Relaxed structures from a DFT study of Al in place of Hf at the 180° domain wall on (010) in polar orthorhombic (Pca21) Hf0.5Zr0.5O2

They can include metastable forms and reference structures, such as a clean host or a free molecule. Learned potentials proposed many of the starting structures, and made any amorphous part.

The defect with the wall at one place (AlHf35O144Zr36, charge -1), relaxed in r2SCAN+rVV10:
216
Lattice="5.0629 5.2509 0 -5.0629 5.2509 0 -0.0001 0.0004 45.5355" pbc="T T T"
O -1.322 1.567 -0.003
O 1.209 3.774 0.018
O -1.307 4.114 0.001
O 3.756 4.114 0.001
O -3.862 6.322 0.011
O 1.201 6.322 0.011
O -1.321 6.818 -0.003
O 1.209 9.025 0.018
Hf 0.011 2.541 1.218
Zr -2.502 5.338 1.233
Zr 2.561 5.338 1.233
Hf 0.011 7.792 1.218
O 1.728 1.922 2.251
O -0.792 6.027 2.28
O 4.271 6.026 2.28
O 1.728 7.173 2.251
O -0.863 3.436 2.806
O -0.863 8.687 2.806
O -3.392 4.511 2.851
O 1.671 4.511 2.851
Zr -2.572 2.761 3.899
Zr 2.491 2.761 3.899
Hf -0.045 5.103 3.908
Hf -0.045 10.354 3.908
O -1.274 1.424 4.909
O -3.819 6.432 4.906
O 1.244 6.432 4.906
O -1.274 6.675 4.909
O 1.237 3.817 5.261
O -1.277 4.036 5.258
O 3.786 4.036 5.258
O 1.237 9.068 5.261
Hf -0.014 2.448 6.269
Zr -2.547 5.391 6.279
Zr 2.515 5.391 6.279
Hf -0.014 7.699 6.269
O 1.804 1.93 7.248
O 1.804 7.181 7.248
O -0.714 5.95 7.274
O 4.349 5.95 7.274
O -0.725 3.329 7.943
O -0.725 8.58 7.943
O -3.264 4.544 7.971
O 1.799 4.544 7.971
Zr -2.542 2.754 8.968
Zr 2.52 2.755 8.968
Hf -0.015 5.058 8.971
Hf -0.015 10.309 8.97
O -1.255 1.375 9.94
O -3.801 6.432 9.937
O 1.262 6.432 9.936
O -1.255 6.626 9.939
O 1.25 3.809 10.324
O -1.265 3.995 10.324
O 3.798 3.995 10.323
O 1.25 9.061 10.324
Hf 0 2.417 11.319
Zr -2.534 5.373 11.331
Zr 2.53 5.374 11.331
Hf 0 7.668 11.319
O 1.83 1.912 12.285
O -0.688 5.92 12.31
O 4.375 5.92 12.312
O 1.83 7.163 12.285
O -0.697 3.3 12.993
O -3.235 4.524 13.021
O 1.826 4.524 13.02
O -0.697 8.551 12.993
Zr -2.524 2.73 14.022
Zr 2.54 2.731 14.021
Hf 0.004 5.033 14.022
Hf 0.005 10.284 14.025
O -1.234 1.351 14.985
O -3.78 6.408 14.982
O 1.284 6.407 14.978
O -1.234 6.602 14.98
O 1.263 3.785 15.367
O -1.249 3.97 15.367
O 3.811 3.974 15.366
O 1.264 9.034 15.366
Hf 0.016 2.398 16.373
Zr -2.512 5.35 16.386
Zr 2.541 5.347 16.383
Hf 0.015 7.641 16.374
O -3.227 7.132 17.335
O 1.837 7.134 17.337
O -0.673 5.894 17.359
O 4.37 5.91 17.37
O -0.685 3.279 18.041
O -3.231 4.486 18.049
O -0.699 8.535 18.023
O 1.834 4.494 18.057
Zr -2.493 2.694 19.073
Zr 2.544 2.704 19.078
Hf 0.032 5.017 19.093
Hf 0.024 10.257 19.057
O -3.766 6.362 20.018
O -1.203 6.601 20.03
O -1.201 1.343 20.09
O 1.327 6.363 20.055
O 1.267 3.739 20.402
O -1.244 3.974 20.413
O 3.828 3.974 20.396
O 1.271 8.982 20.374
Zr -2.544 5.314 21.427
Hf 0.011 7.66 21.427
Hf 0.02 2.374 21.475
Zr 2.612 5.329 21.475
O -3.248 7.12 22.355
O -0.817 5.981 22.48
O 1.742 7.056 22.452
O 4.33 5.925 22.6
O -3.374 4.472 23.007
O 1.723 4.459 23.028
O -0.732 8.563 23.043
O -0.771 3.317 23.053
Hf 0.056 5.107 24.047
Al 0.123 10.16 23.958
Zr -2.506 2.697 24.097
Zr 2.546 2.699 24.056
O -4.01 6.291 25.037
O 3.819 4.331 25.184
O 1.105 6.405 25.228
O 1.235 3.696 25.315
O -1.338 4.275 25.277
O 1.212 8.964 25.271
O -1.457 6.832 25.42
O -1.523 1.658 25.569
Zr -2.784 5.295 26.404
Zr 2.454 5.25 26.441
Hf -0.19 2.844 26.532
Hf -0.159 8.068 26.473
O 3.214 3.462 27.511
O 0.682 4.582 27.549
O 0.634 9.82 27.539
O -1.841 3.498 27.604
O 0.737 1.883 28.045
O -1.845 6.087 28.117
O 0.696 7.184 28.093
O 3.223 6.066 28.175
Zr 2.447 2.558 29.126
Hf -0.121 5.474 29.12
Hf -0.102 0.218 29.158
Zr 2.43 7.807 29.15
O 1.154 3.886 30.179
O -1.355 4.138 30.213
O 3.706 4.123 30.184
O 1.152 9.149 30.188
O 1.13 1.278 30.522
O 1.118 6.516 30.537
O -1.394 6.758 30.54
O -1.384 1.498 30.56
Hf -0.103 2.857 31.515
Zr -2.644 5.173 31.517
Zr 2.416 5.165 31.509
Hf -0.106 8.096 31.514
O -1.914 3.376 32.538
O 3.149 3.371 32.529
O 0.615 4.581 32.561
O 0.607 9.835 32.554
O 0.605 1.96 33.222
O 0.599 7.215 33.227
O -1.914 5.985 33.251
O 3.14 5.98 33.251
Hf -0.101 0.219 34.214
Hf -0.097 5.47 34.218
Zr -2.627 7.77 34.202
Zr 2.435 7.768 34.203
O 1.168 3.891 35.225
O -1.345 4.083 35.225
O 3.717 4.082 35.223
O 1.168 9.143 35.223
O 1.151 1.26 35.602
O -1.365 1.46 35.606
O 1.151 6.51 35.606
O -1.366 6.712 35.607
Hf -0.086 2.829 36.567
Zr -2.622 5.136 36.568
Zr 2.443 5.135 36.569
Hf -0.085 8.08 36.566
O -1.896 3.347 37.577
O 3.167 3.348 37.577
O 0.629 4.556 37.606
O 0.628 9.807 37.605
O 0.612 1.938 38.271
O -1.907 5.958 38.296
O 3.156 5.959 38.297
O 0.611 7.19 38.271
Hf -0.091 0.189 39.268
Hf -0.091 5.441 39.268
Zr -2.62 7.748 39.257
Zr 2.442 7.749 39.257
O 1.176 3.851 40.291
O -1.337 4.072 40.288
O 3.725 4.072 40.288
O 1.176 9.102 40.29
O 1.165 1.21 40.637
O -1.353 1.459 40.64
O 1.165 6.461 40.637
O -1.353 6.71 40.64
Hf -0.06 2.785 41.63
Zr -2.596 5.127 41.638
Zr 2.467 5.127 41.638
Hf -0.06 8.036 41.63
O -1.764 3.385 42.702
O 0.769 4.443 42.748
O -1.764 8.636 42.702
O 0.769 9.694 42.748
O 0.684 1.857 43.262
O -1.837 5.969 43.292
O 3.226 5.969 43.292
O 0.684 7.109 43.262
Zr 2.388 2.552 44.302
Hf -0.125 5.346 44.318
Hf 4.938 5.346 44.318
Zr 2.388 7.803 44.302

The defect with the wall at one place (AlHf35O144Zr36, charge -1), relaxed in r2SCAN+rVV10:
216
Lattice="5.0629 5.2509 0 -5.0629 5.2509 0 -0.0001 0.0004 45.5355" pbc="T T T"
O 1.222 3.771 0
O -1.288 4.111 0.021
O 3.775 4.111 0.021
O -3.864 6.318 0.014
O 1.199 6.318 0.015
O 1.222 9.022 0
Hf 0.009 2.552 1.204
Zr -2.488 5.35 1.224
Zr 2.575 5.35 1.224
Hf 0.01 7.803 1.204
O 1.739 1.952 2.243
O 1.739 7.203 2.243
O -0.787 6.052 2.279
O 4.276 6.052 2.279
O -0.842 3.459 2.806
O -0.842 8.71 2.806
O -3.376 4.543 2.851
O 1.687 4.543 2.851
Zr -2.559 2.79 3.886
Zr 2.504 2.79 3.886
Hf -0.03 5.132 3.902
Hf -0.03 10.383 3.902
O -1.261 1.457 4.906
O -3.808 6.467 4.903
O 1.255 6.467 4.903
O -1.261 6.708 4.906
O 1.255 3.852 5.257
O -1.26 4.07 5.257
O 3.803 4.07 5.257
O 1.255 9.103 5.257
Hf 0.001 2.487 6.261
Zr -2.531 5.43 6.268
Zr 2.532 5.43 6.268
Hf 0.001 7.738 6.261
O 1.822 1.972 7.245
O 1.822 7.223 7.245
O -0.698 0.742 7.271
O -0.698 5.993 7.271
O -0.701 3.373 7.942
O -0.701 8.624 7.942
O -3.242 4.59 7.968
O 1.821 4.59 7.968
Zr -2.521 2.803 8.957
Zr 2.542 2.804 8.957
Hf 0.008 5.107 8.963
Hf 0.008 10.358 8.963
O -1.234 1.428 9.937
O -3.78 6.485 9.934
O 1.283 6.485 9.934
O -1.234 6.679 9.937
O 1.276 3.863 10.322
O -1.24 4.049 10.321
O 3.823 4.049 10.321
O 1.276 9.114 10.322
Hf 0.023 2.474 11.312
Zr -2.509 5.431 11.32
Zr 2.554 5.432 11.32
Hf 0.023 7.726 11.311
O -0.664 0.73 12.309
O 1.856 1.972 12.282
O -0.663 5.981 12.308
O 1.856 7.223 12.282
O -0.666 3.363 12.992
O -3.206 4.589 13.019
O 1.855 4.589 13.017
O -0.666 8.614 12.991
Zr -2.495 2.799 14.012
Zr 2.569 2.799 14.011
Hf 0.034 5.1 14.015
Hf 0.035 10.351 14.018
O -1.205 1.422 14.981
O -3.753 6.48 14.98
O 1.311 6.479 14.975
O -1.206 6.672 14.977
O 1.296 3.857 15.365
O -1.218 4.041 15.365
O 3.843 4.045 15.364
O 1.297 9.108 15.365
Hf 0.046 2.472 16.364
Zr -2.48 5.426 16.375
Zr 2.573 5.425 16.372
Hf 0.046 7.717 16.368
O 1.869 1.96 17.332
O 1.875 7.216 17.332
O -0.66 0.737 17.366
O -0.638 5.97 17.352
O -0.648 3.358 18.041
O -0.657 8.614 18.024
O -3.191 4.573 18.052
O 1.869 4.577 18.053
Zr -2.458 2.784 19.065
Zr 2.576 2.793 19.067
Hf 0.064 5.095 19.083
Hf 0.061 10.345 19.052
O -3.735 6.457 20.024
O 1.356 6.457 20.038
O -1.174 6.679 20.015
O -1.165 1.432 20.084
O 1.305 3.833 20.398
O -1.205 4.057 20.419
O 3.863 4.059 20.389
O 1.312 9.084 20.38
Zr -2.499 5.414 21.424
Hf 0.056 7.736 21.392
Hf 0.059 2.463 21.471
Zr 2.645 5.428 21.462
O 1.871 1.985 22.35
O 1.814 7.187 22.407
O -0.748 6.069 22.46
O -0.682 0.77 22.592
O -3.289 4.603 23.047
O 1.75 4.586 23.023
O -0.656 8.686 23.011
O -0.724 3.407 23.071
Zr 2.639 2.865 24.008
Al 0.154 10.225 23.952
Zr -2.472 2.791 24.079
Hf 0.037 5.166 24.07
O 1.037 1.109 25.066
O 3.855 4.416 25.181
O 1.188 6.429 25.173
O 1.298 3.763 25.323
O -1.365 6.888 25.267
O 1.224 9.024 25.271
O -1.266 4.309 25.39
O -1.505 1.764 25.544
Zr -2.754 5.409 26.379
Hf -0.021 2.713 26.489
Zr 2.537 5.327 26.465
Hf 0.003 7.913 26.473
O 1.153 1.58 27.729
O -3.833 4.23 27.737
O -1.323 8.852 27.691
O 1.244 4.259 27.774
O -1.428 6.226 27.838
O 1.132 6.857 27.798
O -1.192 3.549 27.925
O 3.632 6.188 27.998
Zr 2.502 2.596 29.002
Hf -0.074 5.223 28.987
Hf -0.005 10.459 29.031
Zr 2.518 7.8 29.061
O 1.204 3.673 30.246
O 3.741 4.15 30.212
O 1.199 8.931 30.24
O -1.32 4.186 30.305
O -4.008 6.343 30.366
O 1.041 6.325 30.403
O -1.484 6.78 30.441
O 3.572 6.769 30.543
Hf -0.134 2.753 31.512
Zr -2.684 5.144 31.517
Zr 2.389 5.127 31.496
Hf -0.133 7.965 31.493
O 3.201 3.334 32.546
O -1.862 3.354 32.588
O 0.664 4.469 32.588
O 0.638 9.722 32.562
O 0.685 1.832 33.143
O 3.193 5.94 33.214
O -1.846 5.96 33.194
O 0.673 7.096 33.157
Hf -0.093 0.135 34.185
Hf -0.086 5.388 34.195
Zr -2.616 7.72 34.176
Zr 2.444 7.709 34.185
O 1.174 3.811 35.225
O -1.34 4.039 35.235
O 3.721 4.033 35.225
O 1.171 9.064 35.22
O -3.914 6.438 35.573
O 1.146 6.435 35.587
O -1.368 6.665 35.582
O 3.699 6.66 35.59
Hf -0.084 2.766 36.555
Zr -2.621 5.086 36.557
Zr 2.446 5.082 36.56
Hf -0.084 8.017 36.554
O -1.883 3.298 37.578
O 0.643 4.494 37.606
O -1.881 8.549 37.577
O 0.639 9.747 37.601
O 0.628 1.88 38.257
O -1.893 5.911 38.283
O 3.168 5.91 38.286
O 0.626 7.134 38.259
Zr -2.615 7.701 39.245
Zr 2.448 7.702 39.245
Hf -0.083 0.139 39.254
Hf -0.083 5.391 39.254
O 1.186 3.805 40.288
O -1.329 4.031 40.286
O 3.734 4.03 40.286
O 1.186 9.057 40.287
O -1.348 1.419 40.633
O -3.894 6.414 40.629
O 1.168 6.414 40.63
O -1.348 6.67 40.633
Hf -0.053 2.745 41.616
Zr -2.588 5.09 41.632
Zr 2.475 5.09 41.632
Hf -0.053 7.996 41.616
O -1.747 3.352 42.701
O -1.746 8.603 42.701
O 0.784 4.4 42.751
O 0.784 9.651 42.75
O 0.696 1.817 43.25
O -1.83 5.933 43.289
O 3.233 5.933 43.289
O 0.696 7.068 43.25
Zr 2.383 2.533 44.286
Hf -0.111 5.325 44.311
Hf 4.952 5.325 44.311
Zr 2.383 7.784 44.286
O -1.317 1.564 45.519
O -1.317 6.815 45.519
